Relaxed structures from a DFT study of the aqueous cleavage of the Si-C bond of SiF-CH2 at a corner of the cage Si4(CH2)6, whose other corners bear H (a cluster model of SiC) by HF2⁻; 3 further explicit waters

They can include metastable forms and fragments. Learned potentials proposed many of the starting structures.

The reactants' complex (6 C, 3 F, 22 H, 3 O and 4 Si atoms, charge -1, singlet), relaxed in B3LYP-D4 in a continuum of water:
38
pbc="F F F"
F -2.486 -0.999 1.082
Si -1.43 0.179 0.595
C 0.298 -0.424 0.895
Si 1.544 0.86 0.308
C 1.243 1.179 -1.519
Si -0.501 1.803 -1.832
C -0.774 3.374 -0.838
Si -0.521 3.074 0.999
C 1.232 2.451 1.259
C -1.728 1.735 1.562
C -1.719 0.505 -1.209
F 0.083 -4.35 1.9
F 2.198 -3.488 1.835
O -1.511 -3.527 -0.05
O 2.786 -2.903 -0.766
O 0.265 -2.722 -2
H 0.448 -0.614 1.972
H 0.472 -1.369 0.357
H 2.933 0.374 0.539
H 1.407 0.246 -2.087
H 1.972 1.923 -1.889
H -0.72 2.052 -3.286
H -0.071 4.155 -1.18
H -1.797 3.748 -1.017
H -0.761 4.325 1.776
H 1.407 2.274 2.336
H 1.947 3.226 0.93
H -2.761 2.092 1.41
H -1.585 1.551 2.642
H -1.607 -0.423 -1.795
H -2.748 0.876 -1.359
H 1.16 -3.91 1.872
H -2.002 -2.776 0.323
H 0.162 -1.768 -2.13
H 2.588 -3.095 0.176
H -0.929 -3.834 0.689
H -0.399 -2.959 -1.306
H 1.904 -2.842 -1.195

The products' complex (6 C, 3 F, 22 H, 3 O and 4 Si atoms, charge -1, singlet), relaxed in B3LYP-D4 in a continuum of water:
38
pbc="F F F"
F -2.778 -0.659 -2.138
Si -1.322 -0.111 -1.668
C -0.059 -1.36 -2.133
Si 0.088 -2.82 -0.923
C -1.317 -2.732 0.322
Si -1.256 -1.131 1.305
C 0.373 -1.077 2.225
Si 1.927 -1.296 1.189
C 1.707 -2.746 0.01
C 2.378 0.275 0.277
C -1.426 0.338 0.109
F -1.147 1.225 -2.586
F -0.218 4.154 0.151
O -2.7 3.897 -0.551
O 0.394 2.897 2.326
O 0.982 3.214 -1.951
H 0.922 -0.859 -2.204
H -0.299 -1.734 -3.143
H 0.006 -4.082 -1.711
H -1.228 -3.583 1.021
H -2.29 -2.832 -0.19
H -2.389 -1.07 2.27
H 0.345 -1.906 2.957
H 0.449 -0.143 2.809
H 3.061 -1.613 2.109
H 2.552 -2.769 -0.7
H 1.77 -3.673 0.611
H 3.292 0.124 -0.32
H 1.583 0.613 -0.405
H -0.644 1.081 0.337
H -2.396 0.835 0.283
H 0.529 3.575 -1.139
H -2.896 2.951 -0.492
H -1.745 3.977 -0.268
H 0.668 2.011 2.051
H 0.161 3.367 1.475
H 0.352 2.57 -2.308
H 2.57 1.091 0.994

An intermediate (6 C, 3 F, 22 H, 3 O and 4 Si atoms, charge -1, singlet), relaxed in B3LYP-D4 in a continuum of water:
38
pbc="F F F"
F -2.038 1.335 -0.837
Si -1.119 0.263 0.119
C 0.729 0.61 0.321
Si 1.684 -0.914 0.849
C 0.804 -1.76 2.281
Si -0.914 -2.362 1.804
C -0.766 -3.499 0.32
Si -0.008 -2.54 -1.109
C 1.749 -2.097 -0.606
C -0.983 -0.975 -1.391
C -1.994 -0.907 1.321
F -1.436 1.662 1.422
F 3.153 3.166 -1.014
O -0.528 4.041 0.976
O -0.657 2.46 -2.923
O 0.908 4.012 -1.306
H 0.927 1.427 1.031
H 1.135 0.916 -0.659
H 3.066 -0.528 1.273
H 0.725 -1.057 3.129
H 1.409 -2.619 2.624
H -1.526 -3.087 2.962
H -0.142 -4.378 0.56
H -1.77 -3.865 0.042
H 0.02 -3.402 -2.336
H 2.273 -1.608 -1.447
H 2.311 -3.01 -0.345
H -2.007 -1.254 -1.706
H -0.53 -0.436 -2.245
H -2.334 -0.387 2.229
H -2.886 -1.325 0.82
H 0.401 4.016 -0.448
H -0.866 3.119 1.166
H 0.008 4.28 1.747
H -1.216 2.026 -2.245
H -0.158 1.732 -3.326
H 0.379 3.442 -1.921
H 2.197 3.503 -1.13
